Relaxed crystal structures

Ti4MnRu3 (P4/mmm), no spin, relaxed in r2SCAN:
{"group": "P4/mmm", "cell": {"a": 3.038, "c": 12.188}, "sites": [["Ti", "2g", 0, 0, 0.1177], ["Ti", "2g", 0, 0, 0.3723], ["Mn", "1c", 0.5, 0.5, 0], ["Ru", "1d", 0.5, 0.5, 0.5], ["Ru", "2h", 0.5, 0.5, 0.2487]]}

Mn2Fe3Ga3 (C2/m), relaxed in r2SCAN:
{"group": "C2/m", "cell": {"a": 7.637, "b": 7.236, "c": 5.401, "beta": 135.25}, "sites": [["Mn", "2a", 0, 0, 0], ["Mn", "2c", 0, 0, 0.5], ["Fe", "2b", 0, 0.5, 0], ["Fe", "4f", 0.25, 0.25, 0.5], ["Ga", "2d", 0, 0.5, 0.5], ["Ga", "4e", 0.25, 0.25, 0]]}
